Relaxed structures: Ccce AuSn4(110) on F-43m BeS(110)

3 cells of AuSn4(110) on 8 of BeS(110), with [1-10] along [1-10]; the film is strained by +2.0% and −0.4% in the plane and −0.8% along its normal. The learned potential PET-MAD placed the film on the substrate, for up to three pairs of terminations. DFT then relaxed up to 6 Å on each side of the interface, with the rest of the substrate held and the rest of the film rigid, and the same atoms of each slab alone.

The interface (15 Au, 88 Be, 88 S and 60 Sn atoms), relaxed in r2SCAN+rVV10:
251
Lattice="6.8798 0 0 0 19.4589 0 0 0 46.08" pbc="T T F"
S 1.717 3.59 6.637
S 5.157 3.59 6.637
S 1.717 8.455 6.637
S 5.157 8.455 6.637
S 1.717 13.319 6.637
S 5.157 13.319 6.637
S 1.717 18.184 6.637
S 5.157 18.184 6.637
Be 3.438 4.526 7.128
Be 6.877 4.526 7.128
Be 3.438 9.39 7.128
Be 6.877 9.39 7.128
Be 3.438 14.255 7.128
Be 6.877 14.255 7.128
Be 3.438 19.12 7.128
Be 6.877 19.12 7.128
S 0.002 1.22 8.445
S 3.441 1.22 8.445
Be 1.722 2.434 8.387
Be 5.162 2.434 8.387
S 0.002 6.085 8.445
S 3.441 6.085 8.445
Be 1.722 7.299 8.387
Be 5.162 7.299 8.387
S 0.002 10.949 8.445
S 3.441 10.949 8.445
Be 1.722 12.164 8.387
Be 5.162 12.164 8.387
S 0.002 15.814 8.445
S 3.441 15.814 8.445
Be 1.722 17.029 8.387
Be 5.162 17.029 8.387
S 1.72 3.641 10.143
S 5.16 3.641 10.143
S 1.72 8.506 10.143
S 5.16 8.506 10.143
S 1.72 13.371 10.143
S 5.16 13.371 10.143
S 1.72 18.235 10.143
S 5.16 18.235 10.143
Be 0.001 4.861 10.173
Be 3.441 4.861 10.173
Be 0.001 9.726 10.173
Be 3.441 9.726 10.173
Be 0.001 14.591 10.173
Be 3.441 14.591 10.173
Be 0.001 19.455 10.173
Be 3.441 19.455 10.173
S 0 1.216 11.866
S 3.44 1.216 11.866
Be 1.72 2.432 11.866
Be 5.16 2.432 11.866
S 0 6.081 11.866
S 3.44 6.081 11.866
Be 1.72 7.297 11.866
Be 5.16 7.297 11.866
S 0 10.946 11.866
S 3.44 10.946 11.866
Be 1.72 12.162 11.866
Be 5.16 12.162 11.866
S 0 15.81 11.866
S 3.44 15.81 11.866
Be 1.72 17.026 11.866
Be 5.16 17.026 11.866
Be 0 0 13.586
Be 3.44 0 13.586
S 1.72 3.649 13.586
S 5.16 3.649 13.586
Be 0 4.865 13.586
Be 3.44 4.865 13.586
S 1.72 8.513 13.586
S 5.16 8.513 13.586
Be 0 9.729 13.586
Be 3.44 9.729 13.586
S 1.72 13.378 13.586
S 5.16 13.378 13.586
Be 0 14.594 13.586
Be 3.44 14.594 13.586
S 1.72 18.243 13.586
S 5.16 18.243 13.586
S 0 1.216 15.306
S 3.44 1.216 15.306
Be 1.72 2.432 15.306
Be 5.16 2.432 15.306
S 0 6.081 15.306
S 3.44 6.081 15.306
Be 1.72 7.297 15.306
Be 5.16 7.297 15.306
S 0 10.946 15.306
S 3.44 10.946 15.306
Be 1.72 12.162 15.306
Be 5.16 12.162 15.306
S 0 15.81 15.306
S 3.44 15.81 15.306
Be 1.72 17.026 15.306
Be 5.16 17.026 15.306
Be 0 0 17.026
Be 3.44 0 17.026
S 1.72 3.649 17.026
S 5.16 3.649 17.026
Be 0 4.865 17.026
Be 3.44 4.865 17.026
S 1.72 8.513 17.026
S 5.16 8.513 17.026
Be 0 9.729 17.026
Be 3.44 9.729 17.026
S 1.72 13.378 17.026
S 5.16 13.378 17.026
Be 0 14.594 17.026
Be 3.44 14.594 17.026
S 1.72 18.243 17.026
S 5.16 18.243 17.026
S 0 1.216 18.746
S 3.44 1.216 18.746
Be 1.72 2.432 18.746
Be 5.16 2.432 18.746
S 0 6.081 18.746
S 3.44 6.081 18.746
Be 1.72 7.297 18.746
Be 5.16 7.297 18.746
S 0 10.946 18.746
S 3.44 10.946 18.746
Be 1.72 12.162 18.746
Be 5.16 12.162 18.746
S 0 15.81 18.746
S 3.44 15.81 18.746
Be 1.72 17.026 18.746
Be 5.16 17.026 18.746
Be 3.441 4.863 20.436
Be 6.879 4.86 20.434
Be 0.002 19.45 20.44
Be 3.44 19.452 20.443
S 1.721 3.642 20.456
S 5.159 3.64 20.453
S 1.72 8.515 20.46
S 5.158 8.514 20.463
Be 3.44 9.739 20.48
Be 6.878 9.733 20.455
S 1.722 13.363 20.481
S 5.158 13.364 20.48
Be 0.001 14.585 20.454
Be 3.44 14.587 20.459
S 1.722 18.231 20.473
S 5.16 18.233 20.468
S 6.877 6.09 22.145
S 0.006 1.227 22.164
S 3.442 1.228 22.171
Be 1.721 2.438 22.2
Be 5.166 2.436 22.196
S 3.441 6.097 22.151
Be 1.718 7.309 22.201
Be 5.159 7.316 22.214
S 3.439 10.927 22.238
S 6.876 10.947 22.199
S 0.002 15.821 22.19
S 3.442 15.82 22.197
Be 1.724 17.034 22.239
Be 5.161 17.037 22.232
Be 1.732 12.152 22.25
Be 5.143 12.159 22.254
Be 3.449 4.585 23.491
Be 6.877 4.588 23.495
Be 6.869 9.396 23.532
Be 6.876 14.296 23.547
Be 0.005 19.185 23.532
Be 3.447 19.19 23.549
Be 3.443 14.342 23.618
Be 3.438 9.511 23.784
S 1.716 3.623 23.93
S 5.171 3.605 23.922
S 1.698 8.417 23.945
S 5.171 8.415 23.969
S 1.718 13.335 23.988
S 5.161 13.336 23.992
S 1.722 18.222 23.982
S 5.172 18.223 23.964
Sn 3.325 10.209 26.468
Sn 3.392 16.419 26.476
Sn 3.396 3.515 26.682
Sn 3.306 0.611 27.236
Sn 3.356 7.2 27.208
Sn 0.237 0.944 27.327
Sn 0.279 7.469 27.306
Sn 3.249 13.549 27.326
Sn 0.187 13.952 27.342
Au 5.356 18.233 27.638
Au 5.384 5.338 27.658
Au 5.368 11.782 27.673
Sn 0.814 3.946 28.137
Sn 0.855 10.477 28.114
Sn 0.871 16.945 28.099
Sn 4.479 9.511 29.146
Sn 4.492 15.966 29.202
Sn 4.551 3.032 29.327
Sn 1.814 6.271 29.954
Sn 1.845 19.205 29.986
Au 0.159 1.991 30.134
Au 0.136 8.557 30.133
Sn 1.795 12.735 30.057
Au 0.128 15.025 30.13
Sn 4.883 0.014 30.175
Sn 4.857 6.569 30.158
Sn 4.863 13.014 30.224
Sn 2.478 9.588 31.319
Sn 2.462 16.062 31.333
Sn 2.44 3.071 31.368
Sn 6.107 4.201 31.886
Sn 6.107 10.688 31.886
Sn 6.107 17.174 31.886
Sn 6.634 0.954 32.841
Sn 6.634 7.44 32.841
Sn 6.634 13.926 32.841
Au 1.674 5.269 33.022
Au 1.674 11.755 33.022
Au 1.674 18.241 33.022
Sn 3.588 0.952 33.2
Sn 3.588 7.438 33.2
Sn 3.588 13.924 33.2
Sn 4.12 4.221 34.174
Sn 4.12 10.708 34.174
Sn 4.12 17.194 34.174
Sn 0.877 3.094 34.677
Sn 0.877 9.58 34.677
Sn 0.877 16.066 34.677
Sn 5.273 0.002 35.904
Au 3.194 2.023 35.852
Sn 1.403 6.239 35.873
Sn 5.273 6.488 35.904
Au 3.194 8.509 35.852
Sn 1.403 12.725 35.873
Sn 5.273 12.974 35.904
Au 3.194 14.996 35.852
Sn 1.403 19.212 35.873
Sn 5.718 2.99 36.799
Sn 5.718 9.476 36.799
Sn 5.718 15.963 36.799
Sn 2.35 3.98 37.818
Sn 2.35 10.466 37.818
Sn 2.35 16.953 37.818
Au 4.754 5.212 38.368
Au 4.754 11.698 38.368
Au 4.754 18.185 38.368
Sn 2.907 0.826 38.49
Sn 2.907 7.313 38.49
Sn 2.907 13.799 38.49
Sn 6.738 0.628 38.734
Sn 6.738 7.114 38.734
Sn 6.738 13.6 38.734
Sn 6.742 3.58 39.541
Sn 6.742 10.066 39.541
Sn 6.742 16.552 39.541

The strained slab of Ccce AuSn4(110) alone (15 Au and 60 Sn atoms), relaxed in r2SCAN+rVV10:
75
Lattice="6.8798 0 0 0 19.4589 0 0 0 26.88" pbc="T T F"
Sn 3.416 3.523 6.903
Sn 3.417 10.009 6.903
Sn 3.416 16.495 6.903
Sn 3.301 0.624 7.67
Sn 3.301 7.11 7.67
Sn 3.301 13.596 7.67
Sn 0.237 0.949 7.776
Sn 0.237 7.435 7.776
Sn 0.237 13.921 7.776
Au 5.367 5.283 8.079
Au 5.367 11.77 8.079
Au 5.367 18.256 8.079
Sn 0.875 3.968 8.519
Sn 0.875 10.454 8.519
Sn 0.875 16.94 8.519
Sn 4.462 3.024 9.623
Sn 4.462 9.51 9.623
Sn 4.462 15.997 9.623
Sn 1.803 6.268 10.429
Sn 1.803 12.754 10.429
Sn 1.803 19.24 10.429
Au 0.102 2.057 10.543
Au 0.102 8.543 10.543
Au 0.102 15.029 10.543
Sn 4.853 0.054 10.595
Sn 4.853 6.54 10.595
Sn 4.853 13.026 10.595
Sn 2.416 3.107 11.745
Sn 2.416 9.593 11.745
Sn 2.416 16.079 11.745
Sn 6.044 4.215 12.303
Sn 6.044 10.701 12.303
Sn 6.044 17.188 12.303
Sn 6.571 0.968 13.257
Sn 6.571 7.454 13.257
Sn 6.571 13.94 13.257
Au 1.611 5.283 13.439
Au 1.611 11.769 13.439
Au 1.611 18.255 13.439
Sn 3.525 0.966 13.616
Sn 3.525 7.452 13.616
Sn 3.525 13.938 13.616
Sn 4.057 4.235 14.59
Sn 4.057 10.722 14.59
Sn 4.057 17.208 14.59
Sn 0.814 3.107 15.094
Sn 0.814 9.594 15.094
Sn 0.814 16.08 15.094
Sn 5.209 0.015 16.32
Au 3.131 2.037 16.268
Sn 1.339 6.253 16.29
Sn 5.209 6.502 16.32
Au 3.131 8.523 16.268
Sn 1.339 12.739 16.29
Sn 5.209 12.988 16.32
Au 3.131 15.01 16.268
Sn 1.339 19.226 16.29
Sn 5.655 3.004 17.216
Sn 5.655 9.49 17.216
Sn 5.655 15.976 17.216
Sn 2.286 3.994 18.234
Sn 2.286 10.48 18.234
Sn 2.286 16.967 18.234
Au 4.691 5.226 18.784
Au 4.691 11.712 18.784
Au 4.691 18.199 18.784
Sn 2.844 0.84 18.907
Sn 2.844 7.327 18.907
Sn 2.844 13.813 18.907
Sn 6.675 0.642 19.15
Sn 6.675 7.128 19.15
Sn 6.675 13.614 19.15
Sn 6.678 3.594 19.958
Sn 6.678 10.08 19.958
Sn 6.678 16.566 19.958

The interface (15 Au, 88 Be, 88 S and 60 Sn atoms), relaxed in r2SCAN+rVV10:
251
Lattice="6.8798 0 0 0 19.4589 0 0 0 46.08" pbc="T T F"
S 1.717 3.59 6.614
S 5.157 3.59 6.614
S 1.717 8.455 6.614
S 5.157 8.455 6.614
S 1.717 13.319 6.614
S 5.157 13.319 6.614
S 1.717 18.184 6.614
S 5.157 18.184 6.614
Be 3.438 4.526 7.105
Be 6.877 4.526 7.105
Be 3.438 9.39 7.105
Be 6.877 9.39 7.105
Be 3.438 14.255 7.105
Be 6.877 14.255 7.105
Be 3.438 19.12 7.105
Be 6.877 19.12 7.105
S 0.002 1.22 8.422
S 3.441 1.22 8.422
Be 1.722 2.434 8.364
Be 5.162 2.434 8.364
S 0.002 6.085 8.422
S 3.441 6.085 8.422
Be 1.722 7.299 8.364
Be 5.162 7.299 8.364
S 0.002 10.949 8.422
S 3.441 10.949 8.422
Be 1.722 12.164 8.364
Be 5.162 12.164 8.364
S 0.002 15.814 8.422
S 3.441 15.814 8.422
Be 1.722 17.029 8.364
Be 5.162 17.029 8.364
S 1.72 3.641 10.12
S 5.16 3.641 10.12
S 1.72 8.506 10.12
S 5.16 8.506 10.12
S 1.72 13.371 10.12
S 5.16 13.371 10.12
S 1.72 18.235 10.12
S 5.16 18.235 10.12
Be 0.001 4.861 10.15
Be 3.441 4.861 10.15
Be 0.001 9.726 10.15
Be 3.441 9.726 10.15
Be 0.001 14.591 10.15
Be 3.441 14.591 10.15
Be 0.001 19.455 10.15
Be 3.441 19.455 10.15
S 0 1.216 11.844
S 3.44 1.216 11.844
Be 1.72 2.432 11.844
Be 5.16 2.432 11.844
S 0 6.081 11.844
S 3.44 6.081 11.844
Be 1.72 7.297 11.844
Be 5.16 7.297 11.844
S 0 10.946 11.844
S 3.44 10.946 11.844
Be 1.72 12.162 11.844
Be 5.16 12.162 11.844
S 0 15.81 11.844
S 3.44 15.81 11.844
Be 1.72 17.026 11.844
Be 5.16 17.026 11.844
Be 0 0 13.563
Be 3.44 0 13.563
S 1.72 3.649 13.563
S 5.16 3.649 13.563
Be 0 4.865 13.563
Be 3.44 4.865 13.563
S 1.72 8.513 13.563
S 5.16 8.513 13.563
Be 0 9.729 13.563
Be 3.44 9.729 13.563
S 1.72 13.378 13.563
S 5.16 13.378 13.563
Be 0 14.594 13.563
Be 3.44 14.594 13.563
S 1.72 18.243 13.563
S 5.16 18.243 13.563
S 0 1.216 15.283
S 3.44 1.216 15.283
Be 1.72 2.432 15.283
Be 5.16 2.432 15.283
S 0 6.081 15.283
S 3.44 6.081 15.283
Be 1.72 7.297 15.283
Be 5.16 7.297 15.283
S 0 10.946 15.283
S 3.44 10.946 15.283
Be 1.72 12.162 15.283
Be 5.16 12.162 15.283
S 0 15.81 15.283
S 3.44 15.81 15.283
Be 1.72 17.026 15.283
Be 5.16 17.026 15.283
Be 0 0 17.003
Be 3.44 0 17.003
S 1.72 3.649 17.003
S 5.16 3.649 17.003
Be 0 4.865 17.003
Be 3.44 4.865 17.003
S 1.72 8.513 17.003
S 5.16 8.513 17.003
Be 0 9.729 17.003
Be 3.44 9.729 17.003
S 1.72 13.378 17.003
S 5.16 13.378 17.003
Be 0 14.594 17.003
Be 3.44 14.594 17.003
S 1.72 18.243 17.003
S 5.16 18.243 17.003
S 0 1.216 18.723
S 3.44 1.216 18.723
Be 1.72 2.432 18.723
Be 5.16 2.432 18.723
S 0 6.081 18.723
S 3.44 6.081 18.723
Be 1.72 7.297 18.723
Be 5.16 7.297 18.723
S 0 10.946 18.723
S 3.44 10.946 18.723
Be 1.72 12.162 18.723
Be 5.16 12.162 18.723
S 0 15.81 18.723
S 3.44 15.81 18.723
Be 1.72 17.026 18.723
Be 5.16 17.026 18.723
S 1.718 3.635 20.443
S 5.157 3.636 20.438
Be 6.878 4.85 20.406
Be 3.435 4.851 20.408
S 1.713 8.517 20.419
S 5.153 8.515 20.421
Be 3.433 9.735 20.419
Be 6.872 9.735 20.416
S 1.713 13.377 20.45
S 5.154 13.378 20.449
Be 3.435 14.599 20.447
Be 3.436 19.446 20.433
Be 6.879 19.447 20.434
Be 6.874 14.602 20.464
S 1.716 18.225 20.465
S 5.157 18.228 20.463
S 3.428 6.097 22.114
S 6.873 6.096 22.111
Be 1.709 7.306 22.142
Be 5.147 7.297 22.14
S 3.423 10.959 22.138
S 6.862 10.963 22.134
S 0.001 1.225 22.172
S 3.436 1.224 22.173
Be 1.718 2.44 22.209
Be 5.16 2.434 22.193
Be 1.703 12.179 22.204
Be 5.143 12.184 22.209
S 3.435 15.805 22.199
S 6.867 15.794 22.221
Be 1.702 17.015 22.246
Be 5.163 17.024 22.244
Be 0.009 4.604 23.476
Be 3.427 4.614 23.491
Be 6.855 9.435 23.455
Be 3.411 9.451 23.49
Be 3.43 19.166 23.547
Be 3.427 14.289 23.596
Be 0.003 19.191 23.574
Be 6.846 14.397 23.791
S 1.719 3.641 23.94
S 5.159 3.659 23.902
S 1.69 8.455 23.871
S 5.132 8.453 23.867
S 1.702 13.297 23.954
S 5.133 13.275 23.97
S 1.715 18.198 23.987
S 5.158 18.218 23.982
Sn 6.72 15.351 26.461
Sn 6.553 1.977 26.633
Sn 3.667 15.594 26.681
Sn 3.559 2.513 26.796
Sn 3.239 9.096 26.826
Sn 6.469 8.583 26.864
Au 1.858 13.472 27.037
Au 1.867 0.418 27.139
Au 1.694 6.806 27.168
Sn 3.981 5.383 27.529
Sn 4.139 11.909 27.526
Sn 4.167 18.422 27.572
Sn 0.062 4.718 27.697
Sn 0.761 11.117 27.964
Sn 0.688 17.623 28.102
Sn 5.05 14.314 29.198
Sn 5.002 1.242 29.439
Sn 1.11 1.883 29.504
Sn 4.793 7.724 29.451
Sn 1.179 14.643 29.452
Au 3.246 16.565 29.546
Au 3.378 3.561 29.607
Sn 1.088 8.23 29.603
Au 3.239 10.128 29.594
Sn 5.772 11.236 30.438
Sn 5.881 4.636 30.536
Sn 5.753 17.584 30.545
Sn 2.423 5.765 30.997
Sn 2.37 18.824 31.004
Sn 2.415 12.317 31.089
Sn 2.959 2.434 32.124
Sn 2.959 8.92 32.124
Sn 2.959 15.407 32.124
Au 4.879 0.269 32.304
Au 4.879 6.755 32.304
Au 4.879 13.242 32.304
Sn 6.792 2.434 32.489
Sn 6.792 8.92 32.489
Sn 6.792 15.406 32.489
Sn 0.443 5.684 33.441
Sn 0.443 12.17 33.441
Sn 0.443 18.656 33.441
Sn 4.021 4.585 34.002
Sn 4.021 11.071 34.002
Sn 4.021 17.558 34.002
Sn 4.543 1.359 35.072
Sn 4.543 7.845 35.072
Sn 4.543 14.331 35.072
Au 6.402 3.52 35.168
Au 6.402 10.007 35.168
Au 6.402 16.493 35.168
Sn 1.515 1.443 35.299
Sn 1.515 7.929 35.299
Sn 1.515 14.415 35.299
Sn 2.012 4.503 36.184
Sn 2.012 10.989 36.184
Sn 2.012 17.475 36.184
Sn 5.409 5.571 36.933
Sn 5.409 12.057 36.933
Sn 5.409 18.544 36.933
Au 1.003 0.255 37.786
Au 1.003 6.742 37.786
Au 1.003 13.228 37.786
Sn 6.12 2.448 37.884
Sn 6.12 8.934 37.884
Sn 6.12 15.421 37.884
Sn 3.078 2.105 38.092
Sn 3.078 8.591 38.092
Sn 3.078 15.077 38.092
Sn 3.033 5.012 39.001
Sn 3.033 11.498 39.001
Sn 3.033 17.985 39.001
Sn 6.775 4.877 39.613
Sn 6.775 11.363 39.613
Sn 6.775 17.849 39.613

The strained slab of Ccce AuSn4(110) alone (15 Au and 60 Sn atoms), relaxed in r2SCAN+rVV10:
75
Lattice="6.8798 0 0 0 19.4589 0 0 0 26.88" pbc="T T F"
Sn 6.514 2.106 6.997
Sn 6.568 8.668 7.032
Sn 6.594 15.163 7.043
Sn 3.473 2.615 7.15
Sn 3.459 9.086 7.125
Sn 3.544 15.583 7.156
Au 1.794 0.494 7.626
Au 1.779 6.923 7.565
Au 1.835 13.456 7.583
Sn 4.073 5.471 7.915
Sn 4.136 11.965 7.925
Sn 4.097 18.463 7.906
Sn 0.231 4.762 8.176
Sn 0.622 11.145 8.383
Sn 0.572 17.651 8.419
Sn 4.838 1.376 9.767
Sn 4.808 7.885 9.791
Sn 4.839 14.378 9.791
Sn 0.94 1.985 9.898
Sn 0.971 8.283 9.922
Au 3.089 10.201 9.909
Sn 0.981 14.771 9.942
Au 3.076 16.711 9.928
Au 3.194 3.705 9.953
Sn 5.596 11.319 10.835
Sn 5.665 4.829 10.885
Sn 5.576 17.797 10.871
Sn 2.218 5.877 11.432
Sn 2.152 18.934 11.42
Sn 2.198 12.366 11.482
Sn 2.69 2.611 12.498
Sn 2.69 9.097 12.498
Sn 2.69 15.583 12.498
Au 4.61 0.446 12.678
Au 4.61 6.932 12.678
Au 4.61 13.418 12.678
Sn 6.523 2.61 12.863
Sn 6.523 9.097 12.863
Sn 6.523 15.583 12.863
Sn 0.174 5.86 13.815
Sn 0.174 12.347 13.815
Sn 0.174 18.833 13.815
Sn 3.752 4.762 14.376
Sn 3.752 11.248 14.376
Sn 3.752 17.734 14.376
Sn 4.274 1.535 15.446
Sn 4.274 8.022 15.446
Sn 4.274 14.508 15.446
Au 6.133 3.697 15.542
Au 6.133 10.183 15.542
Au 6.133 16.669 15.542
Sn 1.246 1.619 15.673
Sn 1.246 8.105 15.673
Sn 1.246 14.592 15.673
Sn 1.743 4.679 16.558
Sn 1.743 11.166 16.558
Sn 1.743 17.652 16.558
Sn 5.14 5.747 17.307
Sn 5.14 12.234 17.307
Sn 5.14 18.72 17.307
Au 0.734 0.432 18.16
Au 0.734 6.918 18.16
Au 0.734 13.405 18.16
Sn 5.851 2.625 18.258
Sn 5.851 9.111 18.258
Sn 5.851 15.597 18.258
Sn 2.809 2.281 18.466
Sn 2.809 8.768 18.466
Sn 2.809 15.254 18.466
Sn 2.764 5.189 19.375
Sn 2.764 11.675 19.375
Sn 2.764 18.161 19.375
Sn 6.506 5.053 19.987
Sn 6.506 11.539 19.987
Sn 6.506 18.026 19.987

The interface (15 Au, 88 Be, 88 S and 60 Sn atoms), relaxed in r2SCAN+rVV10:
251
Lattice="6.8798 0 0 0 19.4589 0 0 0 48" pbc="T T F"
S 1.717 3.59 7.332
S 5.157 3.59 7.332
S 1.717 8.455 7.332
S 5.157 8.455 7.332
S 1.717 13.319 7.332
S 5.157 13.319 7.332
S 1.717 18.184 7.332
S 5.157 18.184 7.332
Be 3.438 4.526 7.823
Be 6.877 4.526 7.823
Be 3.438 9.39 7.823
Be 6.877 9.39 7.823
Be 3.438 14.255 7.823
Be 6.877 14.255 7.823
Be 3.438 19.12 7.823
Be 6.877 19.12 7.823
S 0.002 1.22 9.139
S 3.441 1.22 9.139
Be 1.722 2.434 9.082
Be 5.162 2.434 9.082
S 0.002 6.085 9.139
S 3.441 6.085 9.139
Be 1.722 7.299 9.082
Be 5.162 7.299 9.082
S 0.002 10.949 9.139
S 3.441 10.949 9.139
Be 1.722 12.164 9.082
Be 5.162 12.164 9.082
S 0.002 15.814 9.139
S 3.441 15.814 9.139
Be 1.722 17.029 9.082
Be 5.162 17.029 9.082
S 1.72 3.641 10.838
S 5.16 3.641 10.838
S 1.72 8.506 10.838
S 5.16 8.506 10.838
S 1.72 13.371 10.838
S 5.16 13.371 10.838
S 1.72 18.235 10.838
S 5.16 18.235 10.838
Be 0.001 4.861 10.868
Be 3.441 4.861 10.868
Be 0.001 9.726 10.868
Be 3.441 9.726 10.868
Be 0.001 14.591 10.868
Be 3.441 14.591 10.868
Be 0.001 19.455 10.868
Be 3.441 19.455 10.868
S 0 1.216 12.561
S 3.44 1.216 12.561
Be 1.72 2.432 12.561
Be 5.16 2.432 12.561
S 0 6.081 12.561
S 3.44 6.081 12.561
Be 1.72 7.297 12.561
Be 5.16 7.297 12.561
S 0 10.946 12.561
S 3.44 10.946 12.561
Be 1.72 12.162 12.561
Be 5.16 12.162 12.561
S 0 15.81 12.561
S 3.44 15.81 12.561
Be 1.72 17.026 12.561
Be 5.16 17.026 12.561
Be 0 0 14.281
Be 3.44 0 14.281
S 1.72 3.649 14.281
S 5.16 3.649 14.281
Be 0 4.865 14.281
Be 3.44 4.865 14.281
S 1.72 8.513 14.281
S 5.16 8.513 14.281
Be 0 9.729 14.281
Be 3.44 9.729 14.281
S 1.72 13.378 14.281
S 5.16 13.378 14.281
Be 0 14.594 14.281
Be 3.44 14.594 14.281
S 1.72 18.243 14.281
S 5.16 18.243 14.281
S 0 1.216 16.001
S 3.44 1.216 16.001
Be 1.72 2.432 16.001
Be 5.16 2.432 16.001
S 0 6.081 16.001
S 3.44 6.081 16.001
Be 1.72 7.297 16.001
Be 5.16 7.297 16.001
S 0 10.946 16.001
S 3.44 10.946 16.001
Be 1.72 12.162 16.001
Be 5.16 12.162 16.001
S 0 15.81 16.001
S 3.44 15.81 16.001
Be 1.72 17.026 16.001
Be 5.16 17.026 16.001
Be 0 0 17.721
Be 3.44 0 17.721
S 1.72 3.649 17.721
S 5.16 3.649 17.721
Be 0 4.865 17.721
Be 3.44 4.865 17.721
S 1.72 8.513 17.721
S 5.16 8.513 17.721
Be 0 9.729 17.721
Be 3.44 9.729 17.721
S 1.72 13.378 17.721
S 5.16 13.378 17.721
Be 0 14.594 17.721
Be 3.44 14.594 17.721
S 1.72 18.243 17.721
S 5.16 18.243 17.721
S 0 1.216 19.441
S 3.44 1.216 19.441
Be 1.72 2.432 19.441
Be 5.16 2.432 19.441
S 0 6.081 19.441
S 3.44 6.081 19.441
Be 1.72 7.297 19.441
Be 5.16 7.297 19.441
S 0 10.946 19.441
S 3.44 10.946 19.441
Be 1.72 12.162 19.441
Be 5.16 12.162 19.441
S 0 15.81 19.441
S 3.44 15.81 19.441
Be 1.72 17.026 19.441
Be 5.16 17.026 19.441
Be 3.435 0.015 21.149
Be 3.435 9.722 21.137
Be 6.875 9.721 21.138
S 5.157 13.365 21.15
Be 3.436 14.579 21.115
Be 6.875 14.585 21.119
S 1.716 18.252 21.142
S 5.157 18.254 21.14
Be 6.878 0.02 21.173
S 1.714 3.633 21.18
S 5.159 3.635 21.173
Be 3.435 4.853 21.152
Be 6.878 4.859 21.165
S 1.716 8.507 21.171
S 5.154 8.506 21.166
S 1.714 13.364 21.152
S 3.43 15.823 22.805
S 6.871 15.836 22.811
S 3.432 1.223 22.894
S 6.879 1.2 22.928
Be 5.177 2.432 22.945
S 3.431 6.087 22.889
S 6.875 6.085 22.894
Be 1.705 7.298 22.934
Be 5.16 7.291 22.923
S 3.428 10.962 22.873
S 6.868 10.96 22.88
Be 1.71 12.166 22.898
Be 5.146 12.171 22.9
Be 1.715 17.04 22.862
Be 5.148 17.041 22.857
Be 1.695 2.444 22.968
Be 3.432 4.55 24.246
Be 3.427 9.443 24.227
Be 6.865 9.437 24.236
Be 3.428 14.354 24.173
Be 6.857 14.36 24.169
Be 3.432 19.113 24.191
Be 6.874 4.735 24.48
Be 6.876 19.246 24.465
S 1.707 13.393 24.615
S 5.135 13.388 24.613
S 1.736 18.119 24.616
S 5.135 18.13 24.6
S 1.713 3.613 24.71
S 5.158 3.604 24.668
S 1.711 8.491 24.687
S 5.14 8.481 24.662
Sn 6.83 6.317 26.846
Sn 0.103 0.148 27.06
Sn 0.086 12.803 27.158
Sn 4.938 17.189 27.902
Sn 4.862 4.162 28.002
Sn 4.953 10.593 27.979
Sn 1.72 17.336 28.217
Sn 1.748 4.382 28.276
Sn 1.866 10.667 28.329
Au 6.839 8.594 28.435
Au 6.788 15.186 28.478
Au 6.819 2.307 28.683
Sn 2.379 0.861 29.214
Sn 2.412 7.3 29.173
Sn 2.371 13.82 29.252
Sn 5.61 6.518 29.799
Sn 5.605 0.054 29.856
Sn 5.554 13.011 29.892
Sn 6.216 9.927 30.877
Sn 6.145 16.463 30.881
Sn 6.095 3.577 31.027
Sn 3.083 16.25 31.037
Sn 3.065 3.263 31.083
Au 1.317 5.534 31.105
Sn 3.153 9.724 31.1
Au 1.312 11.973 31.087
Au 1.288 18.481 31.076
Sn 3.729 6.593 32.229
Sn 3.683 0.066 32.265
Sn 3.69 13.021 32.264
Sn 0.467 1.167 32.784
Sn 0.467 7.653 32.784
Sn 0.467 14.139 32.784
Sn 0.994 4.405 33.739
Sn 0.994 10.892 33.739
Sn 0.994 17.378 33.739
Au 2.914 2.234 33.92
Au 2.914 8.72 33.92
Au 2.914 15.207 33.92
Sn 4.828 4.403 34.097
Sn 4.828 10.89 34.097
Sn 4.828 17.376 34.097
Sn 5.36 1.187 35.071
Sn 5.36 7.673 35.071
Sn 5.36 14.16 35.071
Sn 2.068 0.087 35.63
Sn 2.068 6.573 35.63
Sn 2.068 13.059 35.63
Sn 2.588 3.256 36.636
Sn 2.588 9.743 36.636
Sn 2.588 16.229 36.636
Au 4.448 5.478 36.688
Au 4.448 11.964 36.688
Au 4.448 18.45 36.688
Sn 6.452 3.472 36.895
Sn 6.452 9.958 36.895
Sn 6.452 16.445 36.895
Sn 0.066 6.459 37.94
Sn 0.066 12.945 37.94
Sn 0.066 19.432 37.94
Sn 3.365 0.851 38.6
Sn 3.365 7.337 38.6
Sn 3.365 13.823 38.6
Au 5.768 2.179 39.26
Au 5.768 8.665 39.26
Au 5.768 15.151 39.26
Sn 3.983 4.362 39.401
Sn 3.983 10.848 39.401
Sn 3.983 17.334 39.401
Sn 0.806 4.135 39.801
Sn 0.806 10.621 39.801
Sn 0.806 17.107 39.801
Sn 5.818 6.383 40.843
Sn 5.818 12.869 40.843
Sn 5.818 19.356 40.843
